Relaxed surfaces of Ba7B4Se13 (C2/c)

Miller indices refer to the conventional cell with roughly a = 10.5 Å, b = 25.0 Å, c = 10.5 Å, beta = 90.1°. A slab's termination, or an adsorbate's site, needn't be the most stable one. Unless it was free, the lattice is the bulk crystal's, which may come from another functional.

A (010) slab (8 B, 14 Ba and 26 Se atoms), relaxed in r2SCAN+rVV10:
48
Lattice="10.5063 0 0 0.0244 10.4999 0 0 0 26.0797" pbc="T T F"
Se 7.88 0 7.918
Se 5.865 4.249 8.106
Se 9.919 6.251 8.106
Se 1.643 1.986 8.234
Se 3.635 8.514 8.234
Ba 9.003 2.88 8.702
Ba 6.781 7.62 8.702
Ba 4.985 1.108 8.764
Ba 0.292 9.392 8.764
Ba 2.639 5.25 9.037
B 5.96 4.229 10.081
B 9.824 6.27 10.081
B 1.605 1.897 10.217
B 3.673 8.602 10.217
Se 0.027 4.708 11.021
Se 5.25 5.792 11.021
Se 6.829 2.763 11.053
Se 8.955 7.736 11.053
Se 0.141 1.023 11.183
Se 3.171 2.591 11.154
Se 2.106 7.909 11.154
Se 5.136 9.477 11.183
Ba 7.88 0 12.839
Ba 7.892 5.25 12.908
Ba 2.627 0 13.241
Ba 2.639 5.25 13.171
Se 5.394 1.023 14.897
Se 8.424 2.591 14.926
Se 7.36 7.909 14.926
Se 10.39 9.477 14.897
Se 1.576 2.763 15.026
Se 3.701 7.736 15.026
Se 5.28 4.708 15.059
Se 10.503 5.792 15.059
B 6.858 1.897 15.862
B 8.926 8.602 15.862
B 0.707 4.229 15.998
B 4.571 6.27 15.998
Ba 7.892 5.25 17.042
Ba 10.239 1.108 17.316
Ba 5.545 9.392 17.316
Ba 3.75 2.88 17.377
Ba 1.528 7.62 17.377
Se 6.896 1.986 17.846
Se 8.888 8.514 17.846
Se 0.612 4.249 17.974
Se 4.666 6.251 17.974
Se 2.627 0 18.161
